Relaxed surfaces of HfZrO4 (P-1)

Miller indices refer to the conventional cell with roughly a = 6.8 Å, b = 7.4 Å, c = 7.3 Å, alpha = 65.4°, beta = 63.7°, gamma = 61.8°. A slab's termination, or an adsorbate's site, needn't be the most stable one. Unless it was free, the lattice is the bulk crystal's, which may come from another functional.

A (1-21) slab (20 Hf, 80 O and 20 Zr atoms), relaxed in r2SCAN:
120
Lattice="7.4365 0 0 -0.8936 17.0321 0 0 0 25.4934" pbc="T T F"
O 6.7 0.47 7.03
O 6.301 8.98 7.029
O 0.796 6.68 7.673
O 0.304 15.182 7.678
O 4.458 6.384 7.965
O 4.051 14.891 7.971
Zr 0.96 0.199 8.141
O 1.585 2.097 8.133
Zr 4.8 8.374 8.102
Hf 4.349 16.872 8.145
Hf 0.534 8.694 8.185
O 1.124 10.602 8.165
O 5.752 3.747 8.403
O 5.281 12.279 8.388
Zr 6.465 5.55 8.618
O 2.689 8.217 8.626
Hf 6.017 14.081 8.633
O 2.262 16.727 8.606
Hf 2.427 5.989 8.789
Zr 1.964 14.488 8.781
O 0.802 4.713 9.182
O 6.372 7.733 9.244
O 0.328 13.205 9.184
O 5.911 16.248 9.26
O 3.236 4.207 9.502
O 2.76 12.704 9.507
O 5.085 1.166 9.757
O 4.617 9.663 9.766
Zr 1.516 2.957 9.91
Hf 1.065 11.466 9.925
Zr 4.508 11.82 10.147
O 1.194 0.709 10.231
Hf 4.957 3.313 10.172
O 0.766 9.203 10.249
O 5.739 5.282 10.489
O 5.313 13.808 10.479
O 2.092 6.664 10.607
O 1.628 15.172 10.611
Zr 3.274 0.164 10.779
Hf 2.83 8.674 10.776
O 6.995 2.617 10.889
O 6.57 11.13 10.877
Hf 6.716 0.411 11.077
Zr 6.263 8.921 11.085
O 3.181 2.25 11.154
O 2.709 10.751 11.174
O 4.529 7.688 11.398
O 4.1 16.22 11.38
O 1.392 4.186 12.033
O 7.012 7.266 12.03
O 0.964 12.724 12.021
O 6.584 15.811 12.027
O 5.004 3.786 12.347
O 4.538 12.313 12.346
Hf 5.292 6.023 12.384
Zr 4.844 14.54 12.375
Zr 1.269 6.23 12.54
Hf 0.826 14.756 12.541
O 2.106 8.225 12.614
O 1.664 16.737 12.624
O 6.235 1.194 12.869
O 5.793 9.706 12.879
Hf 7.072 3.175 12.953
Zr 6.63 11.701 12.954
Zr 3.055 3.391 13.118
O 3.36 5.618 13.148
Hf 2.606 11.908 13.109
O 2.895 14.146 13.146
O 1.314 2.121 13.466
O 6.934 5.207 13.472
O 0.886 10.665 13.464
O 6.507 13.745 13.46
O 3.798 1.712 14.114
O 3.369 10.243 14.095
O 5.19 7.18 14.32
O 4.718 15.681 14.34
Hf 2.076 0.488 14.416
Zr 1.635 9.01 14.408
O 1.328 6.801 14.616
O 0.904 15.314 14.605
Zr 5.518 0.735 14.714
Hf 5.068 9.257 14.718
O 6.27 2.759 14.882
O 5.806 11.268 14.886
O 2.585 4.124 15.014
O 2.16 12.649 15.005
O -0.304 8.728 15.244
O 0.162 0.19 15.262
Zr 3.39 6.111 15.346
Hf 2.941 14.618 15.321
Hf 6.833 6.466 15.568
Zr 6.382 14.974 15.584
O 3.281 8.268 15.727
O 2.813 16.765 15.737
O 5.139 5.227 15.987
O 4.662 13.724 15.992
O 1.987 1.683 16.233
O 1.527 10.198 16.249
O 0.134 4.726 16.31
O -0.34 13.218 16.311
Zr 5.934 3.444 16.712
Hf 5.472 11.942 16.704
O 5.636 1.204 16.887
Hf 1.881 3.85 16.861
O 5.209 9.714 16.868
Zr 1.434 12.382 16.876
O 2.617 5.652 17.105
O 2.146 14.184 17.091
Hf 3.549 1.059 17.349
O 6.774 7.329 17.328
Hf -0.072 9.238 17.308
Zr 0.396 0.701 17.352
Zr 3.098 9.557 17.391
O 6.314 15.834 17.361
O 3.848 3.04 17.523
O 3.44 11.547 17.528
O 0.158 2.749 17.815
O -0.334 11.251 17.82
O 2.092 0.429 18.463
O 1.598 8.951 18.464
